Relaxed structures from a DFT study of these cases:
- MoCl5 adsorbed on a full inhibitor layer of butylphosphonic acid (bound by BuPO3H2 + OH* → PC4H10O3* + H2O; 3.3 per nm²) on amorphous HfO2 with 6.7 OH per nm²
- the reaction O-H* + MoCl5 → O-MoCl4* + HCl at a full inhibitor layer of butylphosphonic acid (bound by BuPO3H2 + OH* → PC4H10O3* + H2O; 3.3 per nm²) on amorphous HfO2 with 6.7 OH per nm²
- the reaction [C4H10O3P]H* + MoCl5 → [C4H10O3P]MoCl4* + HCl at a full inhibitor layer of butylphosphonic acid (bound by BuPO3H2 + OH* → PC4H10O3* + H2O; 3.3 per nm²) on amorphous HfO2 with 6.7 OH per nm²
- the reaction MoCl5 → MoCl4* + Cl* at a full inhibitor layer of butylphosphonic acid (bound by BuPO3H2 + OH* → PC4H10O3* + H2O; 3.3 per nm²) on amorphous HfO2 with 6.7 OH per nm²
- MoCl5 adsorbed on a full inhibitor layer of butylphosphonic acid (bound by BuPO3H2 + OH* → PC4H10O3* + H2O; 3.3 per nm²), less one molecule per cell, on amorphous HfO2 with 6.7 OH per nm²
- the reaction O-H* + MoCl5 → O-MoCl4* + HCl at a full inhibitor layer of butylphosphonic acid (bound by BuPO3H2 + OH* → PC4H10O3* + H2O; 3.3 per nm²), less one molecule per cell, on amorphous HfO2 with 6.7 OH per nm²
- the reaction [C4H9O3P]H* + MoCl5 → [C4H9O3P]MoCl4* + HCl at a full inhibitor layer of butylphosphonic acid (bound by BuPO3H2 + OH* → PC4H10O3* + H2O; 3.3 per nm²), less one molecule per cell, on amorphous HfO2 with 6.7 OH per nm²

They can include metastable forms and reference structures, such as a clean host or a free molecule. Learned potentials proposed many of the starting structures, and made any amorphous part.

A slab (C16H50Hf28O71P4), relaxed in r2SCAN+rVV10 with the first 49 atoms held:
169
Lattice="11.0452 0 0 -0.3012 10.8186 0 0 0 32.5" pbc="T T F"
H 3.936 6.808 6
O 4.147 7.473 6.655
H 0.503 1.544 7.021
H 2.618 3.776 7.005
O 1.034 0.885 7.479
O 1.971 3.436 7.627
H 6.892 8.544 7.691
O 1.544 9.102 7.869
O 9.528 8.735 8.066
Hf 3.057 7.979 8.209
H 4.377 10.627 8.22
O 2.018 6.307 8.3
O 4.565 9.685 8.312
O 6.901 8.257 8.61
Hf -0.088 9.996 8.559
O 10.165 4.413 8.75
Hf 2.333 1.742 8.914
O 4.261 1.958 8.916
Hf 1.026 4.792 8.981
H 6.879 6.044 8.958
O 9.872 0.572 9.287
O 6.962 5.309 9.578
O 7.571 2.533 9.751
Hf 8.725 8.243 9.782
O 1.72 0.124 9.932
Hf 5.617 9.168 10.042
O 1.548 3.061 10.13
Hf 8.717 4.309 10.109
O 3.958 7.954 10.117
Hf 5.618 2.347 10.356
O 9.403 6.454 10.389
O 10.53 9.066 10.431
O 5.564 0.263 10.567
Hf 8.797 1.012 10.78
O 7.66 9.826 10.836
O 0.983 5.385 10.872
O 5.046 4.194 10.951
O 6.887 7.56 10.973
O 9.74 2.813 11.216
Hf 6.206 5.764 11.69
O 1.466 8.172 11.661
Hf 0.733 10.249 11.7
Hf -0.152 6.857 11.828
Hf 0.517 3.438 11.92
O 7.726 4.499 11.956
O 4.279 2.079 12.061
O 6.846 1.814 12.203
Hf 3.387 7.977 12.179
O 5.192 9.052 12.168
O 9.941 0.157 12.265
O 0.982 1.453 12.307
O 4.208 6.094 12.377
O 2.816 10.141 12.569
Hf 5.162 0.305 12.667
O 10.349 5.025 12.65
Hf 7.399 8.703 12.726
Hf 4.021 4.002 12.764
O 9.409 8.087 12.758
O 2.135 3.772 13.194
O 6.767 6.881 13.4
O 6.683 10.45 13.5
Hf 7.433 3.087 13.654
O 0.436 9.879 13.687
O 0.39 6.872 13.93
Hf 10.816 1.052 13.958
O 5.609 4.076 13.981
O 8.87 1.743 14.233
O -0.008 3.111 14.2
O 3.084 8.034 14.24
O 8.188 4.842 14.529
O 4.387 0.273 14.552
Hf 10.201 5.073 14.684
Hf 10.177 8.549 14.724
Hf 2.248 10.069 14.708
O 7.956 8.758 14.805
O 1.632 1.112 15.024
H 4.774 6.964 14.964
Hf 7.921 0.144 15.145
O 6.569 1.776 15.108
O 3.238 5.115 15.087
Hf 1.843 3.316 15.268
Hf 7.44 6.696 15.324
Hf 1.917 6.808 15.416
O 9.664 10.524 15.413
O 5.352 6.562 15.63
O 9.492 6.817 15.635
O 3.77 2.761 15.728
O 0.862 5.08 15.796
O 0.951 8.629 15.792
Hf 4.933 4.519 16.097
Hf 4.944 1.187 16.29
O 9.56 3.88 16.526
H 7.731 4.464 16.604
H 10.069 0.794 16.696
O 6.997 5.095 16.745
O 3.247 10.107 16.667
O 6.299 10.636 16.744
O 0.761 2.773 17.074
H 6.261 9.745 17.127
O 7.242 7.846 17.205
O 9.643 1.463 17.298
O 5.694 2.898 17.291
P 10.324 2.907 17.407
O 2.516 6.977 17.376
H 1.089 0.233 17.61
H 6.599 2.932 17.604
O 4.158 5.118 17.866
H 7.363 5.577 18.148
P 2.995 10.531 18.148
O 3.94 1.093 18.203
P 3.328 6.261 18.468
H 9.916 7.878 18.476
H 0.915 9.51 18.455
C 1.244 10.555 18.472
H 9.084 9.421 18.636
P 7.605 7.617 18.657
H 7.9 3.393 18.882
O 7.718 6.089 18.956
C 10.054 3.367 19.12
H 1.528 4.845 19.052
C 9.152 8.41 19.056
H 3.811 8.586 19.118
H 10.284 4.437 19.157
O 4.2 7.254 19.22
O 3.708 9.631 19.163
H 8.589 0.981 19.368
H 5.657 7.818 19.53
C 2.198 5.494 19.624
O 6.564 8.245 19.629
H 1.433 1.5 19.687
H 10.789 2.854 19.743
C 8.632 3.12 19.651
H 0.058 0.42 19.838
C 1.152 0.445 19.769
H 6.214 1.695 19.761
H 1.592 6.294 20.067
C 8.354 1.705 20.151
H 3.442 3.851 20.246
H 8.445 3.829 20.463
C 9.512 8.474 20.542
C 6.906 1.531 20.591
H 10.336 6.487 20.634
H 10.455 9.021 20.629
C 2.94 4.708 20.706
H 6.724 0.523 20.968
H 9.031 1.493 20.988
H 1.448 9.589 21.003
H 2.806 0.148 21.122
H 3.728 5.338 21.133
H 8.758 9.067 21.067
C 1.451 10.685 21.05
C 9.666 7.12 21.228
H 8.704 6.602 21.252
H 6.646 2.241 21.381
H 1.236 3.595 21.409
C 2.023 4.235 21.827
C 0.993 0.335 22.283
H 0.943 1.426 22.319
H 1.511 5.101 22.263
H 10.71 10.779 22.276
H 3.278 2.6 22.5
C 10.212 7.27 22.641
H 0.154 7.741 22.635
C 2.784 3.484 22.911
H 10.304 6.304 23.14
H 9.553 7.896 23.248
H 1.167 10.814 23.205
H 3.557 4.119 23.35
H 2.125 3.155 23.716

A slab (C16H50Hf28O71P4), relaxed in r2SCAN+rVV10 with the first 49 atoms held:
169
Lattice="11.0452 0 0 -0.3012 10.8186 0 0 0 32.5" pbc="T T F"
H 3.936 6.808 6
O 4.147 7.473 6.655
H 0.503 1.544 7.021
H 2.618 3.776 7.005
O 1.034 0.885 7.479
O 1.971 3.436 7.627
H 6.892 8.544 7.691
O 1.544 9.102 7.869
O 9.528 8.735 8.066
Hf 3.057 7.979 8.209
H 4.377 10.627 8.22
O 2.018 6.307 8.3
O 4.565 9.685 8.312
O 6.901 8.257 8.61
Hf -0.088 9.996 8.559
O 10.165 4.413 8.75
Hf 2.333 1.742 8.914
O 4.261 1.958 8.916
Hf 1.026 4.792 8.981
H 6.879 6.044 8.958
O 9.872 0.572 9.287
O 6.962 5.309 9.578
O 7.571 2.533 9.751
Hf 8.725 8.243 9.782
O 1.72 0.124 9.932
Hf 5.617 9.168 10.042
O 1.548 3.061 10.13
Hf 8.717 4.309 10.109
O 3.958 7.954 10.117
Hf 5.618 2.347 10.356
O 9.403 6.454 10.389
O 10.53 9.066 10.431
O 5.564 0.263 10.567
Hf 8.797 1.012 10.78
O 7.66 9.826 10.836
O 0.983 5.385 10.872
O 5.046 4.194 10.951
O 6.887 7.56 10.973
O 9.74 2.813 11.216
Hf 6.206 5.764 11.69
O 1.466 8.172 11.661
Hf 0.733 10.249 11.7
Hf -0.152 6.857 11.828
Hf 0.517 3.438 11.92
O 7.726 4.499 11.956
O 4.279 2.079 12.061
O 6.846 1.814 12.203
Hf 3.387 7.977 12.179
O 5.192 9.052 12.168
O 9.937 0.153 12.268
O 0.978 1.449 12.303
O 4.205 6.092 12.372
O 10.342 5.022 12.639
O 2.817 10.144 12.569
Hf 5.154 0.301 12.67
Hf 7.391 8.698 12.733
Hf 4.018 4.004 12.76
O 9.402 8.082 12.762
O 2.134 3.772 13.179
O 6.742 6.879 13.41
O 6.69 10.453 13.504
Hf 7.435 3.082 13.657
O 0.437 9.877 13.692
O 0.376 6.874 13.921
Hf 10.812 1.051 13.956
O 5.611 4.068 13.981
O 8.87 1.752 14.233
O -0.005 3.111 14.183
O 3.094 8.035 14.239
O 8.185 4.864 14.521
O 4.408 0.259 14.555
Hf 10.206 5.053 14.668
Hf 10.176 8.561 14.714
Hf 2.259 10.088 14.721
O 7.959 8.734 14.812
O 1.624 1.117 15.008
H 4.765 6.971 15.017
Hf 7.927 0.146 15.146
O 3.256 5.088 15.061
O 6.577 1.802 15.157
Hf 1.858 3.305 15.253
Hf 7.422 6.661 15.33
Hf 1.918 6.808 15.387
O 9.657 10.527 15.413
O 3.769 2.712 15.715
O 5.343 6.549 15.671
O 9.514 6.805 15.682
O 0.873 5.083 15.765
O 0.95 8.613 15.79
Hf 4.941 4.457 16.062
Hf 4.97 1.144 16.338
O 9.581 3.87 16.469
O 3.211 10.201 16.666
O 6.304 10.55 16.703
H 10.128 0.841 16.848
H 7.591 4.385 16.769
O 6.927 5.096 16.756
O 0.793 2.815 17.062
H 6.287 9.645 17.052
O 2.53 6.916 17.339
H 9.73 6.913 17.299
O 7.376 7.804 17.262
O 9.701 1.51 17.431
O 5.729 2.856 17.359
P 10.361 2.969 17.405
H 0.775 10.554 17.539
O 4.04 4.938 17.852
H 5.317 2.899 18.23
P 3.016 10.487 18.214
O 4.178 0.952 18.312
O 9.584 7.082 18.28
H 7.01 5.586 18.43
P 3.359 6.194 18.4
C 1.57 0.03 18.47
H 1.483 1.115 18.537
P 8.064 7.391 18.545
O 4.454 7.145 18.932
H 10.293 4.659 19.003
H 4.101 8.132 18.983
C 10.09 3.584 19.059
O 3.479 9.384 19.11
H 9.012 3.496 19.24
O 7.393 6.121 19.176
H 1.295 5.51 19.269
H 6.117 9.487 19.337
H 8.626 9.483 19.397
H 0.605 9.077 19.507
C 0.587 10.163 19.649
H 10.575 10.456 19.622
C 2.265 5.692 19.737
C 8.046 8.647 19.801
H 0.908 2.943 19.928
H 2.625 4.732 20.119
C 10.887 2.935 20.182
C 6.647 9.106 20.212
H 10.6 1.883 20.285
H 2.191 7.736 20.46
H 8.616 8.249 20.647
H 6.068 8.25 20.569
H 7.619 0.198 20.95
C 2.169 6.722 20.871
C 1.158 10.52 21.016
H 1.552 0.789 21.097
H 2.17 10.118 21.099
C 6.676 10.192 21.284
H -0.112 4.719 21.368
H 4.249 6.531 21.375
H 1.202 6.613 21.373
H 5.667 10.605 21.37
C 10.676 3.663 21.505
H 9.611 3.643 21.76
C 3.288 6.564 21.896
H 0.166 8.909 22.073
C 0.284 9.994 22.145
H 10.329 10.436 22.104
H 1.519 3.103 22.411
H 3.172 5.597 22.4
H 3.49 8.65 22.434
C 0.451 3.078 22.645
H 8.162 9.306 22.613
C 7.14 9.687 22.644
H 0.18 2.036 22.831
C 3.298 7.69 22.92
H 6.495 8.878 22.994
H 0.708 10.216 23.127
H 2.337 7.766 23.435
H 7.114 10.481 23.393
H 0.3 3.633 23.571
H 4.07 7.536 23.677

A slab (C16Cl5H50Hf28MoO71P4, net moment 1 μB), relaxed in r2SCAN+rVV10 with the first 49 atoms held:
175
Lattice="11.0452 0 0 -0.3012 10.8186 0 0 0 32.5" pbc="T T F"
H 3.936 6.808 6
O 4.147 7.473 6.655
H 0.503 1.544 7.021
H 2.618 3.776 7.005
O 1.034 0.885 7.479
O 1.971 3.436 7.627
H 6.892 8.544 7.691
O 1.544 9.102 7.869
O 9.528 8.735 8.066
Hf 3.057 7.979 8.209
H 4.377 10.627 8.22
O 2.018 6.307 8.3
O 4.565 9.685 8.312
O 6.901 8.257 8.61
Hf -0.088 9.996 8.559
O 10.165 4.413 8.75
Hf 2.333 1.742 8.914
O 4.261 1.958 8.916
Hf 1.026 4.792 8.981
H 6.879 6.044 8.958
O 9.872 0.572 9.287
O 6.962 5.309 9.578
O 7.571 2.533 9.751
Hf 8.725 8.243 9.782
O 1.72 0.124 9.932
Hf 5.617 9.168 10.042
O 1.548 3.061 10.13
Hf 8.717 4.309 10.109
O 3.958 7.954 10.117
Hf 5.618 2.347 10.356
O 9.403 6.454 10.389
O 10.53 9.066 10.431
O 5.564 0.263 10.567
Hf 8.797 1.012 10.78
O 7.66 9.826 10.836
O 0.983 5.385 10.872
O 5.046 4.194 10.951
O 6.887 7.56 10.973
O 9.74 2.813 11.216
Hf 6.206 5.764 11.69
O 1.466 8.172 11.661
Hf 0.733 10.249 11.7
Hf -0.152 6.857 11.828
Hf 0.517 3.438 11.92
O 7.726 4.499 11.956
O 4.279 2.079 12.061
O 6.846 1.814 12.203
Hf 3.387 7.977 12.179
O 5.192 9.052 12.168
O 9.938 0.161 12.247
O 0.968 1.446 12.295
O 4.201 6.095 12.367
O 10.34 5.02 12.617
O 2.836 10.146 12.572
Hf 5.158 0.298 12.671
Hf 3.993 4.015 12.742
O 9.38 8.086 12.763
Hf 7.364 8.697 12.771
O 2.129 3.697 13.197
O 6.741 6.858 13.416
O 6.673 10.457 13.6
Hf 7.426 3.078 13.667
O 0.453 9.86 13.671
Hf 10.775 1.055 13.941
O 0.387 6.86 13.891
O 5.571 3.987 13.981
O -0.04 3.113 14.193
O 3.116 8.046 14.238
O 8.812 1.735 14.273
O 8.212 4.836 14.488
O 4.38 0.301 14.575
Hf 10.237 5.074 14.651
Hf 10.152 8.543 14.69
Hf 2.224 10.083 14.711
O 7.912 8.67 14.87
O 1.628 1.129 14.972
O 3.277 5.057 14.953
H 4.789 7.013 15.016
O 9.643 10.476 15.216
Hf 7.951 0.106 15.269
Hf 1.829 3.25 15.277
O 6.563 1.842 15.361
Hf 7.434 6.593 15.355
Hf 1.92 6.825 15.357
O 9.523 6.796 15.642
O 0.928 5.069 15.735
O 5.342 6.535 15.653
O 0.942 8.595 15.764
O 3.753 2.719 16.01
Hf 4.854 4.482 16.019
Hf 4.949 1.076 16.343
H 7.585 4.176 16.537
O 9.622 4.157 16.548
O 6.853 4.812 16.607
O 3.08 10.23 16.684
O 6.139 10.416 16.652
O 0.654 2.75 16.987
H 6.14 9.56 17.1
O 2.647 6.944 17.232
H 9.793 6.662 17.33
O 9.375 1.85 17.398
O 7.395 7.381 17.389
P 10.301 3.146 17.452
H 1.001 0.094 17.724
O 4.108 5.005 17.844
Cl 8.883 9.86 17.819
O 5.714 2.604 18.045
H 8.829 1.717 18.208
H 7.049 5.083 18.251
P 3.53 6.341 18.326
O 9.648 6.702 18.31
P 2.928 10.364 18.253
O 4.288 0.708 18.373
P 8.112 6.868 18.624
O 4.743 7.259 18.626
C 1.575 0.103 18.656
H 8.082 10.493 18.699
H 4.333 8.176 18.85
H 1.659 1.15 18.952
O 7.492 5.49 19.039
C 10.261 3.726 19.137
H 10.8 4.678 19.138
O 3.309 9.179 19.057
H 9.212 3.988 19.318
H 0.481 9.054 19.398
Mo 5.354 2.1 19.691
H 1.963 5.253 19.72
C 0.559 10.096 19.731
Cl 7.651 1.02 19.781
C 2.529 6.185 19.799
H 1.815 7.013 19.756
H 10.577 10.47 19.778
Cl 3.282 3.011 20.072
H 8.797 8.596 20.109
H 10.306 1.819 20.166
H 0.797 2.669 20.154
C 10.765 2.808 20.245
C 8.126 7.741 20.179
H 6.294 8.881 20.167
H 8.631 7.003 20.817
H 6.122 7.238 20.766
C 6.775 8.113 20.782
H 4.197 5.557 21.029
Cl 6.28 3.634 21.1
C 3.343 6.238 21.093
H 2.14 9.702 21.142
C 1.147 10.155 21.133
H 3.751 7.248 21.207
Cl 4.913 0.437 21.264
H 1.584 0.382 21.429
C 10.438 3.398 21.613
H 9.35 3.477 21.712
H 10.83 4.422 21.661
H 0.096 8.397 21.846
C 0.239 9.445 22.129
H 2.121 4.866 22.199
C 6.906 8.629 22.214
H 7.521 9.536 22.221
H 10.294 9.91 22.164
C 2.517 5.88 22.32
H 1.651 6.549 22.386
H 5.912 8.94 22.547
H 10.614 1.555 22.738
H 1.055 2.506 22.684
C -0.034 2.573 22.755
H 8.513 7.36 22.979
H 6.897 6.667 23.138
H 0.652 9.463 23.139
C 7.467 7.599 23.186
H 4.189 5.276 23.551
C 3.341 5.963 23.597
H 10.765 3.009 23.725
H 3.737 6.971 23.742
H 7.422 7.966 24.212
H 2.749 5.706 24.476

A slab (C16Cl4H49Hf28MoO71P4, net moment 1 μB), relaxed in r2SCAN+rVV10 with the first 49 atoms held:
173
Lattice="11.0452 0 0 -0.3012 10.8186 0 0 0 32.5" pbc="T T F"
H 3.936 6.808 6
O 4.147 7.473 6.655
H 0.503 1.544 7.021
H 2.618 3.776 7.005
O 1.034 0.885 7.479
O 1.971 3.436 7.627
H 6.892 8.544 7.691
O 1.544 9.102 7.869
O 9.528 8.735 8.066
Hf 3.057 7.979 8.209
H 4.377 10.627 8.22
O 2.018 6.307 8.3
O 4.565 9.685 8.312
O 6.901 8.257 8.61
Hf -0.088 9.996 8.559
O 10.165 4.413 8.75
Hf 2.333 1.742 8.914
O 4.261 1.958 8.916
Hf 1.026 4.792 8.981
H 6.879 6.044 8.958
O 9.872 0.572 9.287
O 6.962 5.309 9.578
O 7.571 2.533 9.751
Hf 8.725 8.243 9.782
O 1.72 0.124 9.932
Hf 5.617 9.168 10.042
O 1.548 3.061 10.13
Hf 8.717 4.309 10.109
O 3.958 7.954 10.117
Hf 5.618 2.347 10.356
O 9.403 6.454 10.389
O 10.53 9.066 10.431
O 5.564 0.263 10.567
Hf 8.797 1.012 10.78
O 7.66 9.826 10.836
O 0.983 5.385 10.872
O 5.046 4.194 10.951
O 6.887 7.56 10.973
O 9.74 2.813 11.216
Hf 6.206 5.764 11.69
O 1.466 8.172 11.661
Hf 0.733 10.249 11.7
Hf -0.152 6.857 11.828
Hf 0.517 3.438 11.92
O 7.726 4.499 11.956
O 4.279 2.079 12.061
O 6.846 1.814 12.203
Hf 3.387 7.977 12.179
O 5.192 9.052 12.168
O 9.937 0.159 12.261
O 0.971 1.445 12.301
O 4.203 6.091 12.374
O 10.337 5.015 12.624
O 2.828 10.142 12.573
Hf 5.16 0.299 12.661
Hf 4.007 4.011 12.755
O 9.391 8.085 12.754
Hf 7.376 8.703 12.75
O 2.136 3.729 13.201
O 6.738 6.872 13.408
O 6.681 10.467 13.551
Hf 7.428 3.095 13.66
O 0.445 9.868 13.68
O 0.385 6.856 13.895
Hf 10.798 1.046 13.962
O 5.581 4.009 13.994
O 8.841 1.753 14.233
O -0.016 3.106 14.187
O 3.11 8.03 14.233
O 8.188 4.862 14.488
O 4.405 0.274 14.565
Hf 10.217 5.054 14.658
Hf 10.158 8.549 14.694
Hf 2.238 10.07 14.712
O 7.932 8.7 14.822
O 1.65 1.119 14.979
O 3.279 5.042 15.035
H 4.773 6.974 15.013
Hf 7.963 0.141 15.194
O 6.581 1.856 15.308
Hf 1.842 3.264 15.284
Hf 7.423 6.638 15.337
O 9.643 10.478 15.309
Hf 1.918 6.807 15.363
O 9.519 6.794 15.643
O 5.345 6.521 15.651
O 0.898 5.066 15.755
O 0.949 8.595 15.761
O 3.773 2.699 15.958
Hf 4.897 4.462 16.085
Hf 4.982 1.073 16.319
O 9.55 3.995 16.48
H 7.638 4.314 16.654
O 6.898 4.951 16.694
O 3.151 10.196 16.666
O 6.273 10.473 16.668
O 0.656 2.736 16.98
H 6.301 9.613 17.114
O 2.628 6.976 17.242
H 9.84 6.924 17.29
O 7.438 7.71 17.285
O 9.471 1.634 17.354
P 10.264 3.021 17.406
H 1.096 0.218 17.545
O 5.646 2.702 17.875
O 4.115 5.057 17.859
H 8.819 1.511 18.101
P 2.951 10.39 18.225
O 4.309 0.739 18.331
H 7.149 5.426 18.327
P 3.535 6.397 18.329
O 9.708 7.137 18.252
C 1.588 0.165 18.52
P 8.164 7.28 18.549
O 4.752 7.324 18.592
H 4.345 8.233 18.841
H 1.681 1.195 18.869
H 10.575 4.66 19.023
C 10.13 3.657 19.066
O 7.616 5.907 19.057
O 3.304 9.238 19.086
H 9.059 3.819 19.24
H 0.455 9.099 19.185
H 10.476 10.498 19.435
Cl 7.559 0.973 19.491
C 0.468 10.147 19.504
Mo 5.401 2.177 19.559
H 8.435 9.344 19.651
H 1.986 5.329 19.756
C 2.564 6.256 19.821
H 1.858 7.092 19.788
H 0.757 2.71 20.042
Cl 3.325 3.077 20.035
C 8.105 8.348 19.959
H 10.281 1.842 20.226
C 10.73 2.84 20.204
H 6.09 9.072 20.185
H 8.898 7.944 20.599
H 6.316 7.413 20.727
C 6.774 8.405 20.714
Cl 6.416 3.766 20.832
C 0.94 10.259 20.949
H 4.244 5.611 21.024
H 1.956 9.866 21.031
C 3.404 6.307 21.099
H 1.301 0.498 21.225
Cl 4.964 0.596 21.223
H 3.832 7.311 21.194
C 10.498 3.523 21.548
H 10.911 4.539 21.506
H 9.42 3.634 21.708
H -0.035 8.461 21.665
C 0.019 9.526 21.913
H 10.047 9.926 21.872
C 6.949 8.899 22.149
H 7.457 9.869 22.144
H 2.176 4.968 22.237
C 2.591 5.976 22.342
H 1.737 6.661 22.414
H 1.159 2.645 22.56
H 5.954 9.087 22.561
C 0.081 2.758 22.703
H 8.711 7.732 22.717
H 10.696 1.756 22.786
H 0.369 9.607 22.943
C 7.684 7.91 23.045
H 7.17 6.945 23.059
H 4.274 5.359 23.552
C 3.435 6.057 23.605
H -0.08 3.269 23.653
H 3.846 7.061 23.737
H 7.737 8.276 24.072
H 2.853 5.814 24.495

A slab (C16H50Hf28O71P4), relaxed in r2SCAN+rVV10 with the first 49 atoms held:
169
Lattice="11.0452 0 0 -0.3012 10.8186 0 0 0 32.5" pbc="T T F"
H 3.936 6.808 6
O 4.147 7.473 6.655
H 0.503 1.544 7.021
H 2.618 3.776 7.005
O 1.034 0.885 7.479
O 1.971 3.436 7.627
H 6.892 8.544 7.691
O 1.544 9.102 7.869
O 9.528 8.735 8.066
Hf 3.057 7.979 8.209
H 4.377 10.627 8.22
O 2.018 6.307 8.3
O 4.565 9.685 8.312
O 6.901 8.257 8.61
Hf -0.088 9.996 8.559
O 10.165 4.413 8.75
Hf 2.333 1.742 8.914
O 4.261 1.958 8.916
Hf 1.026 4.792 8.981
H 6.879 6.044 8.958
O 9.872 0.572 9.287
O 6.962 5.309 9.578
O 7.571 2.533 9.751
Hf 8.725 8.243 9.782
O 1.72 0.124 9.932
Hf 5.617 9.168 10.042
O 1.548 3.061 10.13
Hf 8.717 4.309 10.109
O 3.958 7.954 10.117
Hf 5.618 2.347 10.356
O 9.403 6.454 10.389
O 10.53 9.066 10.431
O 5.564 0.263 10.567
Hf 8.797 1.012 10.78
O 7.66 9.826 10.836
O 0.983 5.385 10.872
O 5.046 4.194 10.951
O 6.887 7.56 10.973
O 9.74 2.813 11.216
Hf 6.206 5.764 11.69
O 1.466 8.172 11.661
Hf 0.733 10.249 11.7
Hf -0.152 6.857 11.828
Hf 0.517 3.438 11.92
O 7.726 4.499 11.956
O 4.279 2.079 12.061
O 6.846 1.814 12.203
Hf 3.387 7.977 12.179
O 5.192 9.052 12.168
O 9.937 0.154 12.27
O 0.978 1.448 12.307
O 4.204 6.096 12.367
O 10.357 5.024 12.65
O 2.813 10.145 12.57
Hf 5.159 0.306 12.668
Hf 7.396 8.702 12.731
Hf 4.018 4.008 12.761
O 9.407 8.077 12.765
O 2.133 3.761 13.177
O 6.75 6.881 13.4
O 6.688 10.455 13.503
Hf 7.446 3.097 13.65
O 0.434 9.87 13.691
O 0.37 6.873 13.946
Hf 10.818 1.05 13.96
O 5.625 4.085 13.958
O 8.874 1.751 14.232
O -0.001 3.112 14.199
O 3.086 8.036 14.234
O 8.211 4.864 14.508
O 4.399 0.268 14.553
Hf 10.216 5.065 14.687
Hf 10.174 8.548 14.727
Hf 2.255 10.079 14.708
O 7.967 8.747 14.803
H 4.75 6.977 14.949
O 1.634 1.108 15.015
O 3.256 5.099 15.032
Hf 7.934 0.148 15.141
O 6.574 1.811 15.139
Hf 1.866 3.31 15.252
Hf 7.409 6.658 15.321
Hf 1.933 6.806 15.409
O 9.665 10.524 15.416
O 5.319 6.576 15.623
O 3.786 2.73 15.685
O 9.493 6.812 15.722
O 0.891 5.082 15.789
O 0.958 8.619 15.799
Hf 4.956 4.492 16.052
Hf 4.982 1.179 16.304
O 9.617 3.898 16.501
O 6.889 5.134 16.695
O 3.258 10.121 16.663
O 6.299 10.572 16.697
H 10.138 0.83 16.779
H 7.546 4.444 16.867
H 6.278 9.647 16.998
O 0.818 2.785 17.074
O 7.223 7.868 17.208
O 5.749 2.864 17.344
O 9.706 1.5 17.363
P 10.381 2.954 17.403
H 9.422 6.639 17.435
O 2.564 6.942 17.36
O 4.065 4.957 17.821
H 0.899 9.706 17.934
H 5.357 2.962 18.22
P 3.101 10.441 18.179
H 1.301 0.618 18.258
O 4.069 0.998 18.274
P 3.33 6.156 18.436
O 9.134 6.676 18.391
P 7.825 7.534 18.553
C 1.359 10.456 18.591
H 8.898 9.615 18.688
H 4.005 8.427 19.048
C 10.111 3.47 19.091
H 10.387 4.527 19.143
H 1.755 4.554 19.075
O 3.883 9.483 19.085
H 9.025 3.436 19.242
O 4.308 7.081 19.161
H 6.327 9.89 19.209
H 5.891 6.829 19.324
H 8.233 0.931 19.393
C 8.311 9.028 19.408
O 6.884 6.725 19.488
C 2.134 5.449 19.578
H 1.3 6.149 19.662
H 0.354 8.174 19.712
C 7.133 9.845 19.944
H 10.557 1.592 20.022
H 0.872 2.695 19.983
H 5.84 1.27 20.141
C 10.834 2.642 20.143
C 1.011 10.18 20.057
H 2.022 8.291 20.245
H 8.994 8.743 20.214
H 0.005 10.568 20.248
C 7.84 0.453 20.296
H 4.645 4.388 20.373
C 1.021 8.698 20.408
H 3.421 3.139 20.468
H 1.68 10.732 20.728
C 6.676 1.266 20.845
H 6.712 9.339 20.819
H 8.662 0.431 21.024
H 6.967 2.303 21.03
C 3.79 4.045 20.964
C 2.699 5.111 20.959
H 3.086 6.026 21.42
C 10.502 3.086 21.562
H 1.873 4.771 21.595
H 9.423 2.989 21.725
H 10.729 4.153 21.669
H 6.312 0.847 21.787
C 0.593 8.431 21.844
H 10.637 8.826 22.04
H 0.578 7.361 22.065
H 1.296 2.358 22.446
H 5.007 2.941 22.389
C 4.247 3.723 22.38
H 11 1.221 22.55
C 0.217 2.281 22.606
H 1.277 8.908 22.551
H 4.671 4.608 22.862
H 3.411 3.384 22.997
H 0.001 2.626 23.618
